Relaxed surfaces of TiC4 (R-3m)

Miller indices refer to the conventional cell with roughly a = 2.6 Å, c = 17.5 Å. A slab's termination, or an adsorbate's site, needn't be the most stable one. Unless it was free, the lattice is the bulk crystal's, which may come from another functional.

A (1 0 -1 10) slab (64 C and 16 Ti atoms), relaxed in r2SCAN with the first 30 atoms held:
80
Lattice="2.5619 0 0 0 19.4579 0 0 0 26.2323" pbc="T T F"
C 0 0.721 11.059
C 0 10.45 11.059
C 1.281 1.593 11.177
C 1.281 11.322 11.177
Ti 1.281 5.06 11.675
Ti 1.281 14.789 11.675
C 1.281 8.526 12.172
C 1.281 18.255 12.172
C 0 9.398 12.29
C 0 19.127 12.29
C 1.281 2.408 12.501
C 1.281 12.137 12.501
C 0 3.28 12.619
C 0 13.009 12.619
Ti 0 6.746 13.116
Ti 0 16.475 13.116
C 0 0.484 13.614
C 0 10.213 13.614
C 1.281 1.356 13.732
C 1.281 11.085 13.732
C 0 4.095 13.942
C 0 13.823 13.942
C 1.281 4.966 14.06
C 1.281 14.695 14.06
Ti 1.281 8.433 14.558
Ti 1.281 18.162 14.558
C 1.281 2.17 15.055
C 1.281 11.899 15.055
C 0 3.042 15.173
C 0 12.771 15.173
Ti 0 18.132 6.521
C 0 2.9 7.684
C 1.281 3.649 7.686
C 1.281 5.106 7.753
C 0 5.821 7.834
Ti 1.281 0.733 7.902
C 0 13.124 7.942
C 0 7.212 8.191
C 0 16.968 8.191
C 1.281 13.773 8.296
C 1.281 17.806 8.335
C 1.281 7.887 8.453
Ti 1.281 11.421 8.592
C 1.281 9.097 9.216
C 1.281 14.949 9.213
C 0 15.826 9.264
C 1.281 18.624 9.602
C 0 9.711 9.663
C 0 19.452 9.749
Ti 0 2.689 9.769
Ti 0 13.051 10.187
C 0 16.596 10.666
C 1.281 17.452 10.841
C 0 6.688 10.94
C 1.281 7.343 11.276
C 1.281 15.878 14.956
C 0 16.534 15.293
C 1.281 5.769 15.392
C 0 6.626 15.566
Ti 0 10.171 16.045
Ti 0 1.075 16.464
C 0 3.77 16.483
C 1.281 4.598 16.63
C 0 13.51 16.569
C 0 7.396 16.968
C 1.281 8.272 17.019
C 1.281 14.124 17.016
Ti 1.281 11.801 17.64
C 1.281 15.334 17.779
C 1.281 5.415 17.897
C 1.281 9.448 17.936
C 0 6.254 18.042
C 0 16.01 18.041
Ti 1.281 3.031 18.331
C 0 10.098 18.29
C 0 17.4 18.398
C 1.281 0.115 18.546
C 0 0.864 18.548
C 1.281 18.115 18.479
Ti 0 5.089 19.711

A (1 0 -1 10) slab (32 C and 8 Ti atoms), relaxed in r2SCAN:
40
Lattice="2.5619 0 0 0 9.729 0 0 0 26.6791" pbc="T T F"
C 0 9.184 7.483
C 1.281 0.081 7.855
Ti 1.281 7.476 8.196
C 1.281 1.283 8.746
C 0 1.905 9.161
C 1.281 5.1 9.232
C 0 5.858 9.274
Ti 0 9.178 9.716
C 0 3.043 10.131
C 1.281 3.915 10.182
C 0 6.724 10.592
C 1.281 7.556 10.73
Ti 1.281 1.292 11.132
C 1.281 4.717 11.63
C 0 5.584 11.782
C 1.281 8.389 12.025
C 0 9.261 12.133
Ti 0 2.987 12.622
C 0 6.428 13.117
C 1.281 7.301 13.232
C 0 0.351 13.447
C 1.281 1.224 13.562
Ti 1.281 4.665 14.058
C 1.281 8.12 14.546
C 0 8.992 14.654
C 1.281 2.068 14.897
C 0 2.935 15.049
Ti 0 6.36 15.547
C 0 0.096 15.95
C 1.281 0.928 16.087
C 0 3.737 16.497
C 1.281 4.609 16.549
Ti 1.281 8.203 16.963
C 1.281 1.794 17.405
C 0 2.551 17.448
C 1.281 5.747 17.519
C 0 6.369 17.933
Ti 0 0.176 18.483
C 0 7.571 18.824
C 1.281 8.196 19.196
